Relaxed surfaces of La3Te4 (I-43d)

Miller indices refer to the conventional cell with roughly a = 9.6 Å. A slab's termination, or an adsorbate's site, needn't be the most stable one. Unless it was free, the lattice is the bulk crystal's, which may come from another functional.

A (211) slab with OH added as an adsorbate (1 H, 18 La, 1 O and 24 Te atoms), relaxed in r2SCAN with the first 20 atoms held:
44
Lattice="8.4155 0 0 0 13.7425 0 0 0 27.3357" pbc="T T F"
Te 2.691 1.976 6.677
Te 6.898 4.895 6.677
Te 8.34 10.115 7.163
Te 4.132 10.499 7.163
La 6.203 7.812 7.764
La 1.995 12.802 7.764
Te 7.766 0.91 8.467
La 4.99 2.97 8.512
La 0.782 3.901 8.512
Te 3.558 5.961 8.467
La 2.177 8.712 9.195
La 6.385 11.901 9.195
Te 3.789 0 10.331
Te 7.996 6.871 10.331
Te 5.191 9.28 10.537
Te 0.984 11.333 10.537
Te 2.66 3.436 11.13
Te 6.868 3.436 11.13
La 0.701 0.859 11.626
La 4.909 6.012 11.626
Te 2.362 7.941 12.535
Te 6.586 12.688 12.548
La 7.705 9.525 12.728
La 3.49 11.073 12.709
La 4.952 1.704 13.124
La 0.69 5.174 13.106
Te 2.394 0.02 14.21
Te 6.556 6.843 14.219
Te 3.799 4.485 14.374
Te 8.035 2.477 14.561
Te 1.323 10.23 15.386
Te 5.528 10.348 15.354
La 3.535 7.586 15.544
La 7.857 13.015 15.54
Te 5.307 0.988 16.606
La 2.382 2.624 16.619
La 6.056 4.272 16.672
Te 0.93 5.657 16.756
La 7.59 8.276 16.791
La 3.358 12.281 16.816
O 4.036 3.768 17.823
Te 1.054 0.142 18.186
Te 5.181 7.002 18.249
H 3.775 4.589 18.27

A (211) slab with OH added as an adsorbate (1 H, 18 La, 1 O and 24 Te atoms), relaxed in r2SCAN with the first 20 atoms held:
44
Lattice="8.4155 0 0 0 13.7425 0 0 0 27.3357" pbc="T T F"
Te 2.691 1.976 6.677
Te 6.898 4.895 6.677
Te 8.34 10.115 7.163
Te 4.132 10.499 7.163
La 6.203 7.812 7.764
La 1.995 12.802 7.764
Te 7.766 0.91 8.467
La 4.99 2.97 8.512
La 0.782 3.901 8.512
Te 3.558 5.961 8.467
La 2.177 8.712 9.195
La 6.385 11.901 9.195
Te 3.789 0 10.331
Te 7.996 6.871 10.331
Te 5.191 9.28 10.537
Te 0.984 11.333 10.537
Te 2.66 3.436 11.13
Te 6.868 3.436 11.13
La 0.701 0.859 11.626
La 4.909 6.012 11.626
Te 2.379 7.934 12.549
Te 6.577 12.661 12.571
La 7.723 9.525 12.715
La 3.513 11.084 12.726
La 4.896 1.696 13.071
La 0.678 5.175 13.095
Te 6.591 6.912 14.225
Te 2.367 13.734 14.21
Te 8.015 2.38 14.425
Te 3.808 4.481 14.413
Te 1.285 10.246 15.373
Te 5.464 10.373 15.498
La 3.537 7.562 15.582
La 7.699 13.033 15.611
La 2.167 2.529 16.376
La 6.35 4.359 16.371
Te 5.165 1.236 16.714
Te 0.943 5.639 16.681
La 3.301 12.366 16.838
La 7.573 8.419 17.205
Te 0.942 0.211 18.177
Te 5.09 6.602 18.167
O 7.968 9.69 18.825
H 8.149 10.351 19.496

A (211) slab with OH added as an adsorbate (1 H, 18 La, 1 O and 24 Te atoms), relaxed in r2SCAN with the first 20 atoms held:
44
Lattice="8.4155 0 0 0 13.7425 0 0 0 27.3357" pbc="T T F"
Te 2.691 1.976 6.677
Te 6.898 4.895 6.677
Te 8.34 10.115 7.163
Te 4.132 10.499 7.163
La 6.203 7.812 7.764
La 1.995 12.802 7.764
Te 7.766 0.91 8.467
La 4.99 2.97 8.512
La 0.782 3.901 8.512
Te 3.558 5.961 8.467
La 2.177 8.712 9.195
La 6.385 11.901 9.195
Te 3.789 0 10.331
Te 7.996 6.871 10.331
Te 5.191 9.28 10.537
Te 0.984 11.333 10.537
Te 2.66 3.436 11.13
Te 6.868 3.436 11.13
La 0.701 0.859 11.626
La 4.909 6.012 11.626
Te 2.411 7.889 12.501
La 7.795 9.427 12.544
La 3.538 11.084 12.721
Te 6.584 12.622 12.707
La 4.896 1.682 13.112
La 0.641 5.182 13.099
Te 2.345 13.701 14.203
Te 6.564 7.01 14.255
Te 3.792 4.5 14.423
Te 7.918 2.381 14.472
Te 1.216 10.227 15.081
La 3.496 7.598 15.588
Te 5.187 10.486 15.715
La 7.694 12.984 15.856
La 2.099 2.513 16.302
La 6.32 4.448 16.389
Te 0.899 5.724 16.675
Te 5.026 1.216 16.851
La 7.545 8.623 17.035
La 2.754 12.283 17.03
O 1.139 0.511 17.286
H 0.751 0.392 18.166
Te 5.195 6.793 18.172
Te 0.072 11.282 18.573

A (211) slab (18 La and 24 Te atoms), relaxed in r2SCAN with the first 20 atoms held:
42
Lattice="8.4155 0 0 0 13.7425 0 0 0 27.3357" pbc="T T F"
Te 2.691 1.976 6.677
Te 6.898 4.895 6.677
Te 8.34 10.115 7.163
Te 4.132 10.499 7.163
La 6.203 7.812 7.764
La 1.995 12.802 7.764
Te 7.766 0.91 8.467
La 4.99 2.97 8.512
La 0.782 3.901 8.512
Te 3.558 5.961 8.467
La 2.177 8.712 9.195
La 6.385 11.901 9.195
Te 3.789 0 10.331
Te 7.996 6.871 10.331
Te 5.191 9.28 10.537
Te 0.984 11.333 10.537
Te 2.66 3.436 11.13
Te 6.868 3.436 11.13
La 0.701 0.859 11.626
La 4.909 6.012 11.626
Te 2.366 7.943 12.559
Te 6.574 12.671 12.561
La 7.715 9.545 12.742
La 3.504 11.064 12.743
La 4.911 1.699 13.084
La 0.705 5.173 13.09
Te 6.585 6.88 14.208
Te 2.38 13.733 14.21
Te 8.023 2.39 14.424
Te 3.816 4.483 14.422
Te 1.295 10.257 15.445
Te 5.503 10.355 15.448
La 3.537 7.587 15.58
La 7.747 13.028 15.582
La 2.165 2.515 16.378
La 6.369 4.356 16.381
Te 5.19 1.247 16.723
Te 0.979 5.621 16.723
La 7.568 8.237 16.832
La 3.358 12.375 16.834
Te 0.976 0.174 18.176
Te 5.186 6.704 18.178
